Relaxed point defects in BiScS3 (R3c)

Each is one defect in a periodic cell, named by the atoms that it adds and removes. Nearby atoms may have rearranged, and its site needn't be the most stable one. Unless it was free, the lattice is the bulk crystal's, which may come from another functional.

One Bi vacancy (Bi11S36Sc12, net moment 1 μB), relaxed in r2SCAN:
59
Lattice="-3.4148 9.8578 -5.9448 -10.2445 17.744 0 6.8297 7.8862 5.9448" pbc="T T T"
S -3.232 11.159 -4.43
S -6.07 13.906 -4.093
S -5.612 17.395 -4.104
S -9.489 19.766 -4.072
S -9.009 23.234 -4.07
S -2.62 7.842 -3.895
Bi -3.523 13.815 -2.964
Bi -6.926 19.598 -2.985
Bi -10.33 25.517 -3.023
Sc -6.903 15.829 -2.397
Sc -10.283 21.617 -2.362
Sc -6.855 27.578 -2.386
Sc -3.37 9.666 -2.314
Sc 0.062 15.728 -2.349
S -1.173 9.54 -1.166
S -4.671 15.352 -1.161
S -4.677 19.969 -1.151
S -1.249 21.36 -1.186
S -4.248 23.785 -1.217
S -0.732 5.988 -1.072
S -4.177 11.863 -1.111
S -1.452 14.091 -1.094
S -7.611 17.849 -1.097
S -8.208 25.881 -1.06
S -4.694 27.217 -1.066
S -7.567 29.625 -1.069
S -8.011 33.162 -1.149
S -0.698 17.786 -1.039
S -8.141 21.236 -0.982
Bi 0.008 11.882 -0.041
Bi -3.269 17.729 0.021
Bi -6.985 23.652 0.019
Sc -6.558 19.68 0.376
Sc -0.011 19.812 0.413
Sc -6.799 31.645 0.547
Sc 0.01 7.929 0.563
Sc -3.426 13.717 0.571
Sc -3.445 25.601 0.596
S 0.768 9.985 1.808
S -2.018 12.077 1.835
S 1.228 13.495 1.827
S 1.741 18.332 1.81
S -2.035 23.88 1.818
S -5.423 29.835 1.848
S 1.361 6.221 1.924
S -2.703 15.772 1.918
S -5.418 18.001 1.857
S -2.038 19.238 1.88
S -6.178 21.661 1.925
S -5.6 25.192 1.861
Bi 3.535 9.876 2.899
Bi -0.135 15.702 2.977
Bi -3.542 21.675 3.019
Sc 0.018 11.839 3.427
S 5.397 10.068 4.739
S -1.385 21.936 4.828
S 1.945 16.02 4.87
Bi 3.394 13.82 5.892
Bi 0.005 19.711 5.91
